Relaxed structures: Pbcn FeAl3Si2(001) on Pm-3m RuAl(100)

1 cell of FeAl3Si2(001) on 4 of RuAl(100), with [010] along [010]; the film is strained by −0.9% and −0.9% in the plane and +0.5% along its normal. The learned potential PET-MAD placed the film on the substrate, for up to three pairs of terminations. DFT then relaxed up to 6 Å on each side of the interface, with the rest of the substrate held and the rest of the film rigid, and the same atoms of each slab alone.

The interface (34 Al, 6 Fe, 16 Ru and 12 Si atoms), relaxed in r2SCAN+rVV10:
68
Lattice="5.9573 0 0 0 5.9573 0 0 0 38.4" pbc="T T F"
Al 1.49 1.49 6.736
Al 4.469 1.49 6.736
Al 1.49 4.469 6.736
Al 4.469 4.469 6.736
Ru 0.001 2.977 8.002
Ru 2.979 2.977 8.002
Ru 0.001 5.956 8.002
Ru 2.979 5.956 8.002
Al 1.49 1.489 9.56
Al 4.469 1.489 9.56
Al 1.49 4.468 9.56
Al 4.469 4.468 9.56
Ru 0 0 11.009
Ru 2.979 0 11.009
Ru 0 2.978 11.009
Ru 2.979 2.978 11.009
Al 1.49 1.488 12.505
Al 4.466 1.491 12.496
Al 1.485 4.47 12.495
Al 4.471 4.467 12.494
Ru 5.948 0.002 13.996
Ru 2.98 2.986 13.989
Ru 5.95 2.982 13.981
Ru 2.988 5.949 13.985
Al 1.505 4.515 15.439
Al 1.528 1.445 15.459
Al 4.423 1.459 15.461
Al 4.448 4.497 15.494
Ru 0.04 2.951 16.863
Ru 2.929 2.99 16.998
Ru 0.021 0.026 17.064
Ru 2.958 5.948 17.135
Si 1.407 4.384 18.197
Al 4.458 1.662 18.335
Al 4.645 4.331 18.281
Al 1.433 1.525 18.543
Si 3.183 5.663 19.567
Fe 2.636 3.391 19.938
Fe 5.428 0.3 20.005
Si 0.582 2.275 20.848
Si 3.707 1.571 20.89
Al 1.229 5.024 20.868
Al 4.71 4.082 21.037
Al 5.502 0.352 22.333
Al 2.509 3.306 22.327
Al 3.278 1.161 23.591
Al 0.313 2.493 23.599
Si 4.45 4.296 23.766
Si 1.463 5.313 23.773
Fe 5.401 0.343 24.67
Fe 2.421 3.321 24.667
Si 1.473 1.318 25.571
Si 4.44 2.33 25.569
Al 0.294 4.139 25.742
Al 3.291 5.477 25.743
Al 5.474 0.36 27.008
Al 2.492 3.319 27.032
Al 1.74 1.116 28.286
Al 4.714 2.513 28.315
Si 0.578 4.327 28.492
Si 3.579 5.305 28.512
Fe 5.602 0.349 29.304
Fe 2.617 3.305 29.367
Si 3.515 1.32 30.227
Si 0.62 2.409 30.184
Al 4.679 4.174 30.507
Al 1.753 5.366 30.494
Al 5.496 0.614 31.731

The strained slab of Pbcn FeAl3Si2(001) alone (18 Al, 6 Fe and 12 Si atoms), relaxed in r2SCAN+rVV10:
36
Lattice="5.9573 0 0 0 5.9573 0 0 0 28" pbc="T T F"
Al 5.434 0.058 6.905
Al 1.706 1.304 8.186
Al 4.614 2.489 8.19
Si 0.55 4.205 8.467
Si 3.44 5.374 8.451
Fe 5.543 0.362 9.334
Fe 2.559 3.355 9.299
Si 3.525 1.348 10.163
Si 0.533 2.329 10.176
Al 4.655 4.171 10.349
Al 1.665 5.5 10.364
Al 2.463 3.337 11.638
Al 5.425 0.34 11.65
Al 3.232 1.174 12.919
Al 0.267 2.506 12.927
Si 4.404 4.309 13.095
Si 1.417 5.326 13.101
Fe 5.355 0.356 13.998
Fe 2.375 3.334 13.995
Si 1.427 1.331 14.899
Si 4.394 2.343 14.897
Al 0.248 4.152 15.07
Al 3.245 5.49 15.071
Al 5.428 0.373 16.336
Al 2.446 3.332 16.36
Al 1.694 1.129 17.614
Al 4.668 2.525 17.644
Si 0.532 4.34 17.82
Si 3.533 5.318 17.84
Fe 5.556 0.362 18.632
Fe 2.571 3.318 18.695
Si 0.574 2.422 19.512
Si 3.468 1.333 19.555
Al 4.633 4.187 19.835
Al 1.707 5.379 19.822
Al 5.45 0.627 21.059

The interface (34 Al, 6 Fe, 16 Ru and 12 Si atoms), relaxed in r2SCAN+rVV10:
68
Lattice="5.9573 0 0 0 5.9573 0 0 0 38.4" pbc="T T F"
Al 1.49 1.49 6.79
Al 4.469 1.49 6.79
Al 1.49 4.469 6.79
Al 4.469 4.469 6.79
Ru 0.001 2.977 8.056
Ru 2.979 2.977 8.056
Ru 0.001 5.956 8.056
Ru 2.979 5.956 8.056
Al 1.49 1.489 9.614
Al 4.469 1.489 9.614
Al 1.49 4.468 9.614
Al 4.469 4.468 9.614
Ru 0 0 11.063
Ru 2.979 0 11.063
Ru 0 2.978 11.063
Ru 2.979 2.978 11.063
Al 1.489 1.49 12.545
Al 4.468 1.49 12.545
Al 1.49 4.468 12.547
Al 4.468 4.468 12.548
Ru 0 0.006 14.033
Ru 2.979 0.005 14.045
Ru 0 2.975 14.044
Ru 2.979 2.974 14.033
Al 1.488 1.491 15.529
Al 4.467 1.49 15.529
Al 1.491 4.467 15.498
Al 4.469 4.471 15.498
Ru 2.981 3.026 17.03
Ru 0.002 5.913 17.031
Ru 5.952 3.016 17.113
Ru 2.974 5.924 17.116
Al 1.504 1.515 18.419
Al 4.485 1.47 18.42
Si 1.482 4.468 18.369
Si 4.459 4.468 18.37
Fe 0.004 3.053 19.833
Fe 2.983 5.895 19.832
Si 1.042 1.093 20.831
Si 4.018 1.899 20.831
Al 2.198 3.73 20.759
Al 5.178 5.219 20.757
Al 5.934 3.069 22.171
Al 2.958 5.88 22.172
Al 0.766 0.871 23.443
Al 3.749 2.115 23.448
Si 1.919 3.962 23.64
Si 4.89 4.978 23.647
Fe 2.87 0.008 24.544
Fe 5.847 2.987 24.541
Si 4.899 0.984 25.445
Si 1.909 1.996 25.443
Al 3.721 3.804 25.616
Al 0.76 5.142 25.617
Al 2.939 0.032 26.893
Al 5.909 2.969 26.89
Al 5.173 0.773 28.157
Al 2.192 2.229 28.151
Si 4.036 4.023 28.369
Si 1.057 4.929 28.367
Fe 3.08 0.035 29.227
Fe 0.1 2.961 29.227
Si 1.042 0.903 30.017
Si 4.01 2.092 30.019
Al 2.193 3.903 30.425
Al 5.175 5.047 30.422
Al 2.999 0.455 31.694
Al 0.009 2.523 31.693

The strained slab of Pbcn FeAl3Si2(001) alone (18 Al, 6 Fe and 12 Si atoms), relaxed in r2SCAN+rVV10:
36
Lattice="5.9573 0 0 0 5.9573 0 0 0 25.92" pbc="T T F"
Al 5.135 0.939 6.498
Al 2.156 2.075 6.497
Si 3.99 3.9 6.786
Si 1.01 5.071 6.787
Fe 0.072 3.028 7.583
Fe 3.05 5.942 7.583
Si 1.021 1.022 8.46
Si 3.999 1.991 8.46
Al 2.167 3.8 8.628
Al 5.145 5.171 8.63
Al 2.939 0.009 9.902
Al 5.918 3.002 9.901
Al 0.762 0.852 11.161
Al 3.746 2.152 11.167
Si 1.92 3.971 11.35
Si 4.891 4.988 11.357
Fe 2.872 0.018 12.254
Fe 5.849 2.996 12.251
Si 4.901 0.993 13.155
Si 1.911 2.005 13.153
Al 3.722 3.814 13.326
Al 0.762 5.152 13.327
Al 2.94 0.041 14.603
Al 5.91 2.978 14.6
Al 5.174 0.782 15.867
Al 2.193 2.239 15.861
Si 4.037 4.032 16.078
Si 1.059 4.938 16.077
Fe 3.082 0.045 16.937
Fe 0.101 2.97 16.937
Si 1.043 0.913 17.726
Si 4.012 2.101 17.729
Al 2.194 3.913 18.135
Al 5.176 5.056 18.132
Al 3.001 0.465 19.404
Al 0.011 2.532 19.403

The interface (34 Al, 6 Fe, 16 Ru and 12 Si atoms), relaxed in r2SCAN+rVV10:
68
Lattice="5.9573 0 0 0 5.9573 0 0 0 38.4" pbc="T T F"
Al 1.49 1.49 7.155
Al 4.469 1.49 7.155
Al 1.49 4.469 7.155
Al 4.469 4.469 7.155
Ru 0.001 2.977 8.421
Ru 2.979 2.977 8.421
Ru 0.001 5.956 8.421
Ru 2.979 5.956 8.421
Al 1.49 1.489 9.978
Al 4.469 1.489 9.978
Al 1.49 4.468 9.978
Al 4.469 4.468 9.978
Ru 0 0 11.427
Ru 2.979 0 11.427
Ru 0 2.978 11.427
Ru 2.979 2.978 11.427
Al 1.488 1.492 12.918
Al 4.472 1.492 12.915
Al 1.496 4.469 12.915
Al 4.465 4.469 12.917
Ru 2.983 0.009 14.401
Ru 0.001 2.994 14.405
Ru 2.98 2.974 14.408
Ru 0.004 5.956 14.396
Al 1.46 1.557 15.894
Al 4.503 1.554 15.876
Al 1.524 4.417 15.877
Al 4.44 4.417 15.898
Ru 2.984 0.045 17.288
Ru 0.01 5.944 17.286
Ru 2.994 2.882 17.543
Ru 0.016 3.084 17.533
Al 4.612 1.357 18.694
Al 1.637 4.617 18.669
Al 4.347 4.622 18.824
Al 1.352 1.357 18.882
Si 3.213 2.603 20.194
Si 0.236 3.477 20.228
Fe 5.273 1.631 21.002
Fe 2.292 4.45 20.994
Si 3.324 0.441 21.451
Si 0.326 5.635 21.474
Al 1.453 2.165 22.027
Al 4.413 3.903 22.02
Al 4.96 1.573 23.235
Al 1.975 4.518 23.232
Al 2.802 0.724 24.533
Al 5.767 5.35 24.525
Si 0.981 2.527 24.701
Si 3.952 3.544 24.707
Fe 4.91 1.553 25.602
Fe 1.933 4.531 25.604
Si 0.972 0.562 26.503
Si 3.962 5.507 26.506
Al 2.784 2.37 26.676
Al 5.78 3.708 26.678
Al 4.969 1.553 27.95
Al 2.002 4.535 27.954
Al 1.234 0.77 29.195
Al 4.217 5.322 29.204
Si 3.059 2.555 29.397
Si 0.081 3.529 29.394
Fe 5.099 1.525 30.284
Fe 2.123 4.563 30.285
Si 3.052 0.626 31.07
Si 0.086 5.464 31.07
Al 1.246 2.443 31.343
Al 4.228 3.642 31.344

The strained slab of Pbcn FeAl3Si2(001) alone (18 Al, 6 Fe and 12 Si atoms), relaxed in r2SCAN+rVV10:
36
Lattice="5.9573 0 0 0 5.9573 0 0 0 25.92" pbc="T T F"
Al 5.142 2.004 6.505
Al 2.148 4.135 6.505
Al 1.323 0.66 7.774
Al 4.298 5.483 7.775
Si 3.121 2.439 8.119
Si 0.138 3.705 8.126
Fe 5.163 1.614 8.986
Fe 2.184 4.531 8.985
Si 3.153 0.551 9.826
Si 0.175 5.594 9.826
Al 1.304 2.381 10.018
Al 4.278 3.762 10.02
Al 5.054 1.6 11.313
Al 2.072 4.544 11.314
Al 2.861 0.754 12.596
Al 5.826 5.379 12.588
Si 1.04 2.557 12.764
Si 4.011 3.573 12.77
Fe 4.969 1.582 13.665
Fe 1.991 4.561 13.667
Si 1.031 0.591 14.566
Si 4.02 5.536 14.569
Al 2.842 2.399 14.739
Al 5.839 3.737 14.741
Al 5.027 1.582 16.013
Al 2.061 4.565 16.017
Al 1.293 0.799 17.258
Al 4.276 5.351 17.267
Si 3.118 2.585 17.46
Si 0.14 3.558 17.457
Fe 5.158 1.554 18.347
Fe 2.181 4.592 18.349
Si 3.111 0.655 19.133
Si 0.145 5.494 19.133
Al 1.305 2.472 19.406
Al 4.287 3.672 19.407
